Relaxed crystal structures

Zr2Si2SeS (P4mm), relaxed in r2SCAN:
{"group": "P4mm", "cell": {"a": 3.578, "c": 8.404}, "sites": [["Si", "2c", 0.5, 0, 0], ["Zr", "1a", 0, 0, 0.2592], ["S", "1b", 0.5, 0.5, 0.3652], ["Zr", "1b", 0.5, 0.5, 0.7428], ["Se", "1a", 0, 0, 0.6183]]}

Zr2TlB3 (P-3m1), relaxed in r2SCAN:
{"group": "P-3m1", "cell": {"a": 3.216, "c": 18.409}, "sites": [["Zr", "2c", 0, 0, 0.0962], ["Zr", "2c", 0, 0, 0.2831], ["B", "2d", "1/3", "2/3", 0], ["B", "2d", "1/3", "2/3", 0.1918], ["B", "2d", "1/3", "2/3", 0.8081], ["Tl", "2d", "1/3", "2/3", 0.4245]]}

Zr2TlB3 (P-6m2), relaxed in r2SCAN:
{"group": "P-6m2", "cell": {"a": 3.215, "c": 18.426}, "sites": [["Zr", "2g", 0, 0, 0.0963], ["Zr", "2g", 0, 0, 0.283], ["B", "1c", "1/3", "2/3", 0], ["B", "1e", "2/3", "1/3", 0], ["B", "2h", "1/3", "2/3", 0.1916], ["B", "2i", "2/3", "1/3", 0.1919], ["Tl", "2h", "1/3", "2/3", 0.4213]]}

Zr2CdB3 (P-3m1), relaxed in r2SCAN:
{"group": "P-3m1", "cell": {"a": 3.182, "c": 18.083}, "sites": [["Zr", "2c", 0, 0, 0.0984], ["Zr", "2c", 0, 0, 0.2902], ["B", "2d", "1/3", "2/3", 0], ["B", "2d", "1/3", "2/3", 0.1962], ["B", "2d", "1/3", "2/3", 0.8035], ["Cd", "2d", "1/3", "2/3", 0.4312]]}

Zr2B3H (R-3m), relaxed in r2SCAN:
{"group": "R-3m", "cell": {"a": 3.189, "c": 40.74}, "sites": [["Zr", "6c", 0, 0, 0.0434], ["Zr", "6c", 0, 0, 0.1294], ["B", "6c", 0, 0, 0.3334], ["B", "6c", 0, 0, 0.2466], ["B", "6c", 0, 0, 0.4208], ["H", "6c", 0, 0, 0.1803]]}

Zr3PbB5 (P-3m1), relaxed in r2SCAN:
{"group": "P-3m1", "cell": {"a": 3.202, "c": 26.172}, "sites": [["Zr", "2c", 0, 0, 0.0672], ["Zr", "2c", 0, 0, 0.2026], ["Zr", "2c", 0, 0, 0.3347], ["B", "2d", "1/3", "2/3", 0], ["B", "2d", "1/3", "2/3", 0.1349], ["B", "2d", "1/3", "2/3", 0.865], ["B", "2d", "1/3", "2/3", 0.27], ["B", "2d", "1/3", "2/3", 0.7297], ["Pb", "2d", "1/3", "2/3", 0.4372]]}

Zr3SnB5 (P-3m1), relaxed in r2SCAN:
{"group": "P-3m1", "cell": {"a": 3.196, "c": 25.211}, "sites": [["Zr", "2c", 0, 0, 0.0699], ["Zr", "2c", 0, 0, 0.2103], ["Zr", "2c", 0, 0, 0.3485], ["B", "2d", "1/3", "2/3", 0], ["B", "2d", "1/3", "2/3", 0.1402], ["B", "2d", "1/3", "2/3", 0.8598], ["B", "2d", "1/3", "2/3", 0.2806], ["B", "2d", "1/3", "2/3", 0.7191], ["Sn", "2d", "1/3", "2/3", 0.4465]]}

HfZr7Si10Se2 (Amm2), relaxed in r2SCAN:
{"group": "Amm2", "cell": {"a": 3.698, "b": 3.686, "c": 51.653}, "sites": [["Hf", "2a", 0, 0, 0.0285], ["Zr", "2b", 0.5, 0, 0.9718], ["Zr", "2a", 0, 0, 0.4314], ["Zr", "2b", 0.5, 0, 0.5684], ["Zr", "2a", 0, 0, 0.8722], ["Zr", "2b", 0.5, 0, 0.1275], ["Zr", "2a", 0, 0, 0.7106], ["Zr", "2b", 0.5, 0, 0.2891], ["Si", "2a", 0, 0, 0.4854], ["Si", "2b", 0.5, 0, 0.5152], ["Si", "2a", 0, 0, 0.0816], ["Si", "2b", 0.5, 0, 0.9181], ["Si", "2a", 0, 0, 0.6113], ["Si", "2b", 0.5, 0, 0.3884], ["Si", "2a", 0, 0, 0.1691], ["Si", "2b", 0.5, 0, 0.8307], ["Si", "2a", 0, 0, 0.3308], ["Si", "2b", 0.5, 0, 0.6689], ["Se", "2a", 0, 0, 0.77], ["Se", "2b", 0.5, 0, 0.2298]]}
